Relaxed structures from a DFT study of an adlayer of CH on Si-terminated C54-TiSi2(111)

They can include metastable forms and reference structures, such as a clean host or a free molecule. Learned potentials proposed many of the starting structures, and made any amorphous part.

A slab (C17H17Si48Ti24), relaxed in rev-vdW-DF2 with the first 30 atoms held:
106
Lattice="11.8869 0 0 -3.2621 11.4608 0 0 0 22.5" pbc="T T F"
Si 0.07 2.651 6
Si 6.014 2.651 6
Si 2.945 6.471 6
Si 8.889 6.471 6
Si -0.123 10.292 6
Si 5.82 10.292 6
Si 3.042 1.896 6.934
Si 8.986 1.896 6.934
Si -0.026 5.716 6.934
Si 5.917 5.716 6.934
Si 2.849 9.536 6.934
Si 8.792 9.536 6.934
Ti 5.072 0.384 7.256
Ti 11.016 0.384 7.256
Ti 2.004 4.204 7.256
Ti 7.947 4.204 7.256
Ti -1.065 8.024 7.256
Ti 4.879 8.024 7.256
Ti -0.968 3.448 8.19
Ti 4.975 3.448 8.19
Ti 1.907 7.269 8.19
Ti 7.85 7.269 8.19
Ti -1.162 11.089 8.19
Ti 4.782 11.089 8.19
Si 1.062 1.936 8.512
Si 7.005 1.936 8.512
Si 3.937 5.757 8.512
Si 9.88 5.757 8.512
Si 0.868 9.577 8.512
Si 6.812 9.577 8.512
Si 4.015 1.21 9.435
Si 9.938 1.205 9.421
Si 0.865 5.041 9.427
Si -2.082 8.843 9.414
Si 3.808 8.821 9.446
Si 6.868 5.05 9.519
Si 2.898 3.418 9.625
Si 2.722 11.038 9.597
Si 8.879 3.439 9.721
Si 8.717 11.086 9.697
Si -0.157 7.301 9.812
Si 5.768 7.257 9.789
Si 2.834 6.45 10.518
Si -0.14 2.534 10.565
Si 5.822 2.726 10.562
Si 8.811 6.479 10.663
Si 5.584 10.306 10.685
Si -0.224 10.401 10.696
Ti 7.729 8.764 10.832
Ti 7.878 1.204 10.936
Ti 1.806 8.795 11.018
Ti 1.987 1.209 11.053
Ti -0.963 4.879 11.351
Ti 4.941 5.013 11.456
Ti 5.279 0.391 11.818
Ti 10.806 0.384 11.809
Ti 1.881 4.246 11.817
Ti 7.887 4.222 12.006
Ti -1.374 8.386 12.019
Si 0.738 6.675 12.12
Si 3.861 2.632 12.24
Ti 4.253 8.303 12.194
Si 6.767 6.924 12.353
C 8.606 9.652 12.748
Si 6.696 9.614 12.819
C 2.643 10.044 12.931
Si 0.751 10.082 12.913
Si -1.835 10.859 12.948
Si 9.164 2.065 13.126
Si 0.397 2.225 13.086
C 0.398 4.059 13.131
C 6.207 4.062 13.093
C 5.078 6.631 13.105
C 2.18 7.373 13.058
Si 4.303 11.195 13.141
Si 6.565 2.206 13.226
C 3.405 4.239 13.181
Si 9.461 5.849 13.166
C -0.819 6.699 13.199
C 1.831 1.155 13.327
C 9.565 3.959 13.272
C 4.824 1.582 13.446
C 10.781 1.255 13.626
Si 3.379 6.079 13.661
C 7.836 6.289 13.68
H 8.657 9.149 13.747
C -0.707 9.659 13.811
C 5.195 9.678 13.769
H 2.698 9.608 13.948
H 1.827 7.885 13.977
H 2.607 1.318 14.08
H 5.886 4.437 14.075
H 0.219 4.515 14.113
H 5.459 6.487 14.136
H 3.775 3.907 14.167
H 10.094 3.933 14.239
H -0.402 6.633 14.224
C 7.82 1.302 14.253
H 4.512 1.476 14.493
H 7.45 5.892 14.625
H 10.836 0.996 14.692
H 5.051 9.365 14.811
H -0.848 9.377 14.858
H 7.895 1.28 15.351
C 3.257 6.295 15.458
H 2.442 5.728 15.956

A slab (C17H17Si48Ti24), relaxed in rev-vdW-DF2 with the first 30 atoms held:
106
Lattice="11.8869 0 0 -3.2621 11.4608 0 0 0 22.5" pbc="T T F"
Si 0.07 2.651 6
Si 6.014 2.651 6
Si 2.945 6.471 6
Si 8.889 6.471 6
Si -0.123 10.292 6
Si 5.82 10.292 6
Si 3.042 1.896 6.934
Si 8.986 1.896 6.934
Si -0.026 5.716 6.934
Si 5.917 5.716 6.934
Si 2.849 9.536 6.934
Si 8.792 9.536 6.934
Ti 5.072 0.384 7.256
Ti 11.016 0.384 7.256
Ti 2.004 4.204 7.256
Ti 7.947 4.204 7.256
Ti -1.065 8.024 7.256
Ti 4.879 8.024 7.256
Ti -0.968 3.448 8.19
Ti 4.975 3.448 8.19
Ti 1.907 7.269 8.19
Ti 7.85 7.269 8.19
Ti -1.162 11.089 8.19
Ti 4.782 11.089 8.19
Si 1.062 1.936 8.512
Si 7.005 1.936 8.512
Si 3.937 5.757 8.512
Si 9.88 5.757 8.512
Si 0.868 9.577 8.512
Si 6.812 9.577 8.512
Si 3.988 1.224 9.322
Si 9.932 1.167 9.444
Si -2.126 8.82 9.417
Si 3.805 8.849 9.421
Si 6.855 5.019 9.507
Si 0.939 5.076 9.484
Si 2.936 3.439 9.671
Si 8.866 3.425 9.743
Si 5.731 7.26 9.72
Si 2.795 11.068 9.671
Si 8.67 11.05 9.693
Si -0.133 7.301 9.771
Si -0.125 2.626 10.474
Si 5.875 2.603 10.61
Si -0.257 10.323 10.646
Si 2.831 6.515 10.658
Si 8.807 6.465 10.654
Ti 1.946 1.146 10.848
Si 5.776 10.345 10.78
Ti 7.753 8.753 10.961
Ti 7.902 1.084 11.095
Ti 1.829 8.901 11.088
Ti -0.93 4.922 11.376
Ti 4.925 4.883 11.391
Ti 4.844 0.477 11.617
Ti 11.081 0.383 11.923
Ti 1.852 4.268 11.875
Ti 4.631 8.233 11.938
Ti 7.729 4.22 11.994
Ti -1.183 8.198 11.95
Si 3.647 2.494 12.085
Si 9.818 2.532 12.103
Si 6.701 6.684 12.301
Si 0.981 6.819 12.725
C 8.879 9.29 12.722
Si 0.548 2.239 12.789
Si -1.67 10.71 12.869
C 4.942 6.502 13.049
C 9.587 4.007 13.139
Si 9.373 5.874 13.054
C 2.925 9.383 13.055
Si 6.369 1.829 13.202
C 3.611 3.903 13.209
C -0.861 6.589 13.228
Si 4.451 10.504 13.158
C 6.306 3.659 13.288
C 0.467 3.981 13.275
Si 3.301 5.703 13.369
H 9.223 8.49 13.439
Si 1.292 10.251 13.361
C 7.836 0.827 13.473
C 4.799 0.728 13.593
Si 7.33 9.87 13.597
C 7.763 6.211 13.684
C -0.387 9.654 13.708
H 3.114 8.554 13.766
C 5.649 9.254 13.758
C 0.531 0.478 13.929
H 8.693 1.12 14.084
H 5.334 6.427 14.084
H 3.851 3.593 14.237
H 9.89 3.843 14.187
H 6.014 4.154 14.223
H 0.128 4.32 14.257
H -0.661 6.344 14.288
C 7.842 11.451 14.287
H 4.389 1.047 14.561
H 7.431 5.792 14.638
C 1.526 7.063 14.566
H 1.122 1.042 14.677
H 5.352 8.76 14.696
H -0.702 9.259 14.686
H 10.458 0.595 14.935
C 2.629 6.392 14.951
H 0.94 7.7 15.248
H 3.07 6.445 15.954

A slab (C17H17Si48Ti24, net moment 1.8 μB), relaxed in rev-vdW-DF2 with the first 30 atoms held:
106
Lattice="11.8869 0 0 -3.2621 11.4608 0 0 0 22.5" pbc="T T F"
Si 0.07 2.651 6
Si 6.014 2.651 6
Si 2.945 6.471 6
Si 8.889 6.471 6
Si -0.123 10.292 6
Si 5.82 10.292 6
Si 3.042 1.896 6.934
Si 8.986 1.896 6.934
Si -0.026 5.716 6.934
Si 5.917 5.716 6.934
Si 2.849 9.536 6.934
Si 8.792 9.536 6.934
Ti 5.072 0.384 7.256
Ti 11.016 0.384 7.256
Ti 2.004 4.204 7.256
Ti 7.947 4.204 7.256
Ti -1.065 8.024 7.256
Ti 4.879 8.024 7.256
Ti -0.968 3.448 8.19
Ti 4.975 3.448 8.19
Ti 1.907 7.269 8.19
Ti 7.85 7.269 8.19
Ti -1.162 11.089 8.19
Ti 4.782 11.089 8.19
Si 1.062 1.936 8.512
Si 7.005 1.936 8.512
Si 3.937 5.757 8.512
Si 9.88 5.757 8.512
Si 0.868 9.577 8.512
Si 6.812 9.577 8.512
Si 4.011 1.21 9.437
Si 9.938 1.212 9.416
Si 0.862 5.042 9.426
Si -2.087 8.84 9.418
Si 3.806 8.824 9.439
Si 6.862 5.049 9.518
Si 2.899 3.421 9.63
Si 2.723 11.038 9.597
Si 8.878 3.444 9.722
Si 8.716 11.083 9.696
Si -0.152 7.305 9.817
Si 5.757 7.258 9.782
Si 2.848 6.436 10.519
Si -0.135 2.54 10.563
Si 5.823 2.723 10.556
Si 8.812 6.483 10.666
Si 5.593 10.314 10.681
Si -0.221 10.389 10.691
Ti 7.719 8.765 10.839
Ti 7.88 1.206 10.931
Ti 1.826 8.783 11.034
Ti 1.985 1.202 11.064
Ti -0.968 4.88 11.349
Ti 4.951 5 11.448
Ti 5.269 0.392 11.812
Ti 10.806 0.407 11.797
Ti 1.872 4.25 11.821
Ti 7.887 4.223 12.006
Ti -1.384 8.387 12.018
Si 0.725 6.683 12.102
Ti 4.348 8.297 12.141
Si 3.859 2.633 12.232
Si 6.777 6.91 12.356
C 8.605 9.623 12.762
Si 6.7 9.692 12.827
C 2.639 10.045 12.909
Si 0.745 10.092 12.908
C 2.192 7.38 13.008
Si -1.848 10.848 12.977
Si 9.159 2.062 13.121
Si 0.399 2.215 13.088
C 0.391 4.047 13.134
C 6.202 4.049 13.09
C 5.087 6.624 13.136
Si 4.294 11.185 13.127
Si 6.564 2.197 13.215
C 3.402 4.228 13.181
Si 9.466 5.844 13.171
C -0.816 6.699 13.198
C 9.559 3.955 13.28
C 1.822 1.137 13.352
C 4.82 1.577 13.442
C 10.773 1.245 13.625
Si 3.37 6.08 13.599
C 7.849 6.304 13.693
H 8.665 9.091 13.744
C -0.703 9.646 13.813
C 5.188 9.668 13.767
H 1.863 7.874 13.945
H 2.703 9.595 13.918
H 2.611 1.309 14.088
H 5.896 4.423 14.076
H 0.208 4.508 14.113
H 5.512 6.431 14.135
C 7.815 1.29 14.244
H 3.773 3.899 14.164
H 10.094 3.921 14.244
H -0.39 6.635 14.218
H 4.511 1.481 14.491
H 7.465 5.891 14.632
H 10.826 1.01 14.697
H 5.059 9.387 14.82
H -0.834 9.343 14.855
H 7.89 1.266 15.342
C 3.196 6.088 15.407
H 3.263 5.523 16.339
